Relaxed structures: R-3m PdCoO2(0001) on P63/mcm Ti5Si3(0001)

7 cells of PdCoO2(0001) on 1 of Ti5Si3(0001), with [1-540] along [11-20]; the film is strained by −0.2% and −0.2% in the plane and +0.3% along its normal. The learned potential PET-MAD placed the film on the substrate, for up to three pairs of terminations. DFT then relaxed up to 6 Å on each side of the interface, with the rest of the substrate held and the rest of the film rigid, and the same atoms of each slab alone.

The interface (14 Co, 28 O, 14 Pd, 15 Si and 25 Ti atoms), relaxed in r2SCAN+rVV10:
96
Lattice="7.44 0 0 -3.72 6.4432 0 0 0 38.4" pbc="T T F"
Ti 3.716 2.153 7.492
Si 2.938 0.02 8.645
Si 5.954 2.535 8.646
Si 2.268 3.892 8.65
Ti 5.614 0.019 8.877
Ti 0.928 1.572 8.877
Ti 4.617 4.86 8.879
Ti -0.003 4.296 9.822
Ti 3.721 2.148 9.975
Ti 1.859 0.005 11.239
Ti 6.507 1.605 11.239
Ti 2.797 4.831 11.24
Si 1.445 2.544 11.264
Si -2.24 3.919 11.264
Si 0.795 6.422 11.265
Ti 3.719 2.148 12.513
Ti -0.001 4.295 12.516
Si 2.918 0 13.789
Ti 5.58 0 13.789
Ti 0.93 1.611 13.789
Si -1.459 2.527 13.789
Si 2.261 3.916 13.789
Ti -2.79 4.832 13.789
Ti 0 4.295 15.042
Ti 3.72 2.147 15.069
Si 4.527 0.019 16.325
Si 1.473 2.512 16.326
Si 5.16 3.91 16.325
Ti -0.92 1.619 16.375
Ti 2.777 4.836 16.376
Ti -1.857 6.429 16.378
Ti 0 4.295 17.5
Ti 3.72 2.146 17.686
Si 2.932 0.017 18.941
Ti 0.934 1.615 18.855
Si 5.957 2.529 18.938
Si 2.269 3.892 18.939
Ti 4.652 4.823 18.858
Ti 1.85 6.442 18.856
Pd -0.002 4.293 19.884
Ti 3.721 2.147 20.357
Pd -0.794 1.385 20.979
Pd 2.911 5.063 20.979
Pd -2.129 6.434 20.979
Pd 1.571 2.752 21.284
Pd -2.121 3.704 21.287
Pd 0.543 6.425 21.285
O -0.558 1.522 23.176
O -0.009 4.292 23.186
O 2.666 5.202 23.175
O -2.133 6.153 23.176
O 4.242 0.618 23.255
O 2.125 2.448 23.255
O 4.768 3.367 23.255
Co 2.643 0.915 24.196
Co 5.311 1.833 24.195
Co 0.511 2.761 24.174
Co 3.181 3.685 24.195
Co -1.594 4.608 24.175
Co 1.058 5.507 24.174
Co 3.712 6.44 24.151
O 5.849 0.293 25.137
O 1.039 1.219 25.137
O -1.072 3.074 25.138
O 1.578 3.981 25.138
O 4.246 4.922 25.137
O -0.532 5.822 25.138
O 3.712 2.144 25.155
Pd 5.835 0.303 27.135
Pd 1.053 1.224 27.135
Pd 3.71 2.144 27.135
Pd -1.073 3.065 27.135
Pd 1.584 3.985 27.135
Pd 4.241 4.906 27.135
Pd -0.542 5.826 27.135
O 5.833 0.303 29.098
O 1.05 1.224 29.098
O 3.707 2.144 29.098
O -1.076 3.065 29.098
O 1.581 3.985 29.098
O 4.238 4.906 29.098
O -0.545 5.826 29.098
Co 4.237 0.611 30.086
Co -0.546 1.531 30.086
Co 2.112 2.452 30.086
Co 4.769 3.372 30.086
Co -0.014 4.293 30.086
Co 2.643 5.213 30.086
Co -2.14 6.133 30.086
O 2.643 0.918 30.954
O 5.3 1.839 30.954
O 0.517 2.759 30.954
O 3.174 3.68 30.954
O -1.609 4.6 30.954
O 1.048 5.521 30.954
O 3.705 6.441 30.954

The strained slab of R-3m PdCoO2(0001) alone (14 Co, 28 O and 14 Pd atoms), relaxed in r2SCAN+rVV10:
56
Lattice="7.44 0 0 -3.72 6.4432 0 0 0 23.04" pbc="T T F"
Pd 4.245 0.609 6.614
Pd -0.537 1.53 6.614
Pd 2.12 2.45 6.614
Pd 4.777 3.37 6.614
Pd -0.006 4.291 6.614
Pd 2.651 5.211 6.614
Pd -2.132 6.132 6.614
O 4.242 0.607 8.665
O -0.54 1.528 8.665
O 2.117 2.448 8.665
O 4.774 3.368 8.665
O -0.009 4.289 8.665
O 2.648 5.209 8.666
O -2.135 6.13 8.665
Co 2.648 0.914 9.625
Co 5.305 1.834 9.625
Co 0.523 2.755 9.625
Co 3.18 3.675 9.625
Co -1.603 4.596 9.625
Co 1.054 5.516 9.625
Co 3.711 6.436 9.625
O 5.837 0.3 10.59
O 1.054 1.22 10.59
O 3.711 2.141 10.59
O -1.072 3.061 10.59
O 1.585 3.982 10.59
O 4.242 4.902 10.59
O -0.54 5.823 10.59
Pd 5.835 0.3 12.592
Pd 1.052 1.22 12.592
Pd 3.709 2.141 12.592
Pd -1.074 3.061 12.592
Pd 1.583 3.982 12.592
Pd 4.24 4.902 12.592
Pd -0.542 5.823 12.592
O 5.832 0.3 14.555
O 1.049 1.22 14.555
O 3.706 2.141 14.555
O -1.077 3.061 14.555
O 1.58 3.982 14.555
O 4.238 4.902 14.555
O -0.545 5.823 14.555
Co 4.237 0.607 15.543
Co -0.546 1.528 15.543
Co 2.111 2.448 15.543
Co 4.768 3.369 15.543
Co -0.015 4.289 15.543
Co 2.642 5.21 15.543
Co -2.141 6.13 15.543
O 2.642 0.915 16.41
O 5.299 1.836 16.41
O 0.516 2.756 16.41
O 3.173 3.677 16.41
O -1.61 4.597 16.41
O 1.048 5.517 16.41
O 3.705 6.438 16.41

The interface (14 Co, 28 O, 14 Pd, 15 Si and 25 Ti atoms), relaxed in r2SCAN+rVV10:
96
Lattice="7.44 0 0 -3.72 6.4432 0 0 0 38.4" pbc="T T F"
Ti 3.717 2.154 7.645
Ti -0.004 4.294 7.644
Si 2.938 0.001 8.819
Si -1.47 2.546 8.824
Si 2.251 3.902 8.821
Ti 5.593 0.002 9.064
Ti 0.925 1.598 9.063
Ti -2.797 4.849 9.063
Ti 3.72 2.147 10.142
Ti -0.001 4.296 10.141
Ti -0.928 1.607 11.443
Ti 2.793 4.834 11.444
Ti -1.861 6.441 11.443
Si 1.461 2.529 11.483
Si -2.259 3.912 11.483
Si 0.801 6.442 11.484
Ti 3.72 2.148 12.72
Ti -0.001 4.295 12.72
Si 2.918 0 13.998
Ti 5.58 0 13.998
Ti 0.93 1.611 13.998
Si -1.459 2.527 13.998
Si 2.261 3.916 13.998
Ti -2.79 4.832 13.998
Ti 3.72 2.149 15.309
Ti 0 4.295 15.274
Si 4.496 0.02 16.548
Si 1.489 2.539 16.549
Si 5.174 3.885 16.549
Ti -0.92 1.613 16.562
Ti 2.782 4.841 16.561
Ti -1.865 6.434 16.562
Ti -0.001 4.297 17.835
Ti 3.72 2.148 18.062
Ti 5.629 0.012 18.936
Ti 0.915 1.565 18.938
Ti 4.615 4.873 18.936
Si -1.414 2.573 19.067
Si 2.199 3.934 19.065
Si -0.787 6.383 19.066
Pd -0.003 4.299 20.454
Pd 4.216 0.649 20.944
Pd 2.167 2.471 20.945
Pd 4.769 3.332 20.943
Pd -0.585 1.484 21.004
Pd 2.726 5.199 21.004
Pd -2.147 6.21 21.003
O -0.003 4.297 23.024
O 4.255 0.613 23.064
O -0.529 1.529 23.093
O 2.117 2.451 23.065
O 4.778 3.384 23.064
O 2.657 5.226 23.093
O -2.138 6.137 23.093
Co 5.84 0.31 24.046
Co 1.062 1.23 24.046
Co 3.716 2.15 24.032
Co -1.059 3.081 24.018
Co 1.577 3.991 24.018
Co 4.248 4.908 24.046
Co -0.529 5.819 24.018
O 7.436 0.002 25.005
O 2.661 0.918 24.994
O 5.311 1.851 24.994
O 0.525 2.77 24.99
O 3.178 3.68 24.994
O -1.591 4.603 24.99
O 1.055 5.519 24.99
Pd 7.436 0.003 26.987
Pd 2.653 0.924 26.987
Pd 5.31 1.844 26.987
Pd 0.527 2.765 26.987
Pd 3.185 3.685 26.987
Pd -1.598 4.606 26.987
Pd 1.059 5.526 26.987
O 7.434 0.006 28.95
O 2.651 0.926 28.95
O 5.309 1.847 28.95
O 0.526 2.767 28.95
O 3.183 3.688 28.95
O -1.6 4.608 28.95
O 1.057 5.529 28.95
Co 4.246 0.621 29.938
Co -0.537 1.541 29.938
Co 2.12 2.462 29.938
Co 4.777 3.382 29.938
Co -0.005 4.303 29.938
Co 2.652 5.223 29.938
Co -2.131 6.144 29.938
O 5.841 0.315 30.806
O 1.058 1.235 30.806
O 3.715 2.156 30.806
O -1.068 3.076 30.806
O 1.589 3.997 30.806
O 4.246 4.917 30.806
O -0.536 5.838 30.806

The interface (14 Co, 28 O, 14 Pd, 15 Si and 25 Ti atoms), relaxed in r2SCAN+rVV10:
96
Lattice="7.44 0 0 -3.72 6.4432 0 0 0 35.84" pbc="T T F"
Si 2.897 0.001 6.576
Si -1.446 2.507 6.578
Si 2.274 3.939 6.579
Ti 5.627 0.003 6.677
Ti 0.911 1.574 6.673
Ti -2.811 4.874 6.676
Ti 3.72 2.148 7.642
Ti -0.001 4.296 7.642
Si 4.505 0 9.061
Ti -0.922 1.597 9.098
Si 1.468 2.542 9.059
Si -2.252 3.9 9.061
Ti 2.799 4.844 9.099
Ti -1.875 6.442 9.095
Ti 3.72 2.148 10.331
Ti 0 4.295 10.33
Si 2.918 0 11.611
Ti 5.58 0 11.611
Ti 0.93 1.611 11.611
Si -1.459 2.527 11.611
Si 2.261 3.916 11.611
Ti -2.79 4.832 11.611
Ti 3.719 2.147 12.891
Ti 0 4.295 12.886
Ti -0.923 1.603 14.142
Ti 2.792 4.844 14.142
Ti -1.872 6.441 14.142
Si 4.503 0.007 14.194
Si 1.472 2.539 14.198
Si 5.181 3.898 14.192
Ti -0.003 4.296 15.428
Ti 3.72 2.148 15.467
Si -1.488 2.607 16.537
Si 2.202 3.851 16.533
Si -0.719 6.428 16.535
Ti 5.722 0.028 16.686
Ti 0.883 1.475 16.695
Ti 4.552 4.943 16.685
O 3.718 6.441 17.546
Ti -0.005 4.295 18.129
Ti 3.714 2.146 18.168
O 4.787 0.929 19.269
O 2.119 1.825 19.265
O 4.228 3.686 19.27
O -0.48 2.812 19.385
O 1.512 4.629 19.385
O -1.058 5.444 19.384
Co 3.176 0.588 20.354
Co 0.514 1.47 20.376
Co 5.329 2.463 20.354
Co 2.628 3.389 20.354
Co -2.716 5.253 20.376
Co 2.176 6.16 20.377
Co -0.009 4.295 20.509
O 1.569 0.284 21.303
O 6.396 1.223 21.304
O 3.711 2.147 21.287
O 3.169 4.933 21.304
O 1.097 3.059 21.358
O -1.632 3.955 21.358
O 0.508 5.87 21.358
Pd 1.582 0.293 23.327
Pd 6.379 1.229 23.327
Pd 3.71 2.146 23.316
Pd 1.075 3.065 23.343
Pd -1.616 3.968 23.343
Pd 3.171 4.915 23.327
Pd 0.512 5.847 23.343
O 1.584 0.303 25.325
O 6.367 1.223 25.325
O 3.71 2.144 25.325
O 1.053 3.064 25.325
O -1.604 3.985 25.325
O 3.179 4.905 25.325
O 0.522 5.826 25.325
Co 4.773 0.916 26.282
Co 2.116 1.836 26.282
Co -0.541 2.757 26.282
Co 4.242 3.677 26.282
Co 1.584 4.598 26.282
Co -1.073 5.518 26.282
Co 3.71 6.439 26.282
O 3.179 0.609 27.222
O 0.522 1.53 27.222
O 5.305 2.45 27.222
O 2.648 3.371 27.222
O -0.009 4.291 27.222
O -2.667 5.211 27.222
O 2.116 6.132 27.222
Pd 3.196 0.614 29.288
Pd 0.538 1.534 29.288
Pd 5.321 2.455 29.288
Pd 2.664 3.375 29.288
Pd 0.007 4.296 29.288
Pd -2.65 5.216 29.288
Pd 2.133 6.137 29.288

The strained slab of R-3m PdCoO2(0001) alone (14 Co, 28 O and 14 Pd atoms), relaxed in r2SCAN+rVV10:
56
Lattice="7.44 0 0 -3.72 6.4432 0 0 0 23.04" pbc="T T F"
O 7.427 -0.001 6.599
O 4.77 0.92 6.599
O 2.112 1.841 6.599
O -0.545 2.761 6.599
O 4.238 3.682 6.599
O 1.581 4.602 6.599
O -1.076 5.522 6.599
Co 3.175 0.613 7.481
Co 0.518 1.534 7.481
Co 5.301 2.454 7.48
Co 2.644 3.375 7.481
Co -0.013 4.295 7.481
Co -2.67 5.216 7.481
Co 2.112 6.136 7.481
O 1.581 0.306 8.469
O 6.364 1.227 8.469
O 3.707 2.147 8.469
O 1.05 3.068 8.469
O -1.608 3.988 8.469
O 3.175 4.909 8.469
O 0.518 5.829 8.469
Pd 1.58 0.305 10.447
Pd 6.363 1.226 10.447
Pd 3.706 2.147 10.447
Pd 1.049 3.067 10.447
Pd -1.608 3.987 10.447
Pd 3.175 4.908 10.447
Pd 0.518 5.828 10.447
O 1.58 0.304 12.448
O 6.362 1.224 12.448
O 3.705 2.145 12.448
O 1.048 3.065 12.448
O -1.609 3.986 12.448
O 3.174 4.906 12.448
O 0.517 5.827 12.448
Co 4.768 0.917 13.405
Co 2.111 1.838 13.405
Co -0.546 2.758 13.405
Co 4.237 3.678 13.405
Co 1.58 4.599 13.405
Co -1.077 5.519 13.405
Co 3.705 6.44 13.405
O 3.174 0.61 14.345
O 0.517 1.531 14.345
O 5.3 2.451 14.345
O 2.643 3.372 14.345
O -0.014 4.292 14.345
O -2.671 5.213 14.345
O 2.111 6.133 14.345
Pd 3.191 0.615 16.412
Pd 0.534 1.536 16.412
Pd 5.316 2.456 16.412
Pd 2.659 3.377 16.412
Pd 0.002 4.297 16.412
Pd -2.655 5.218 16.412
Pd 2.128 6.138 16.412
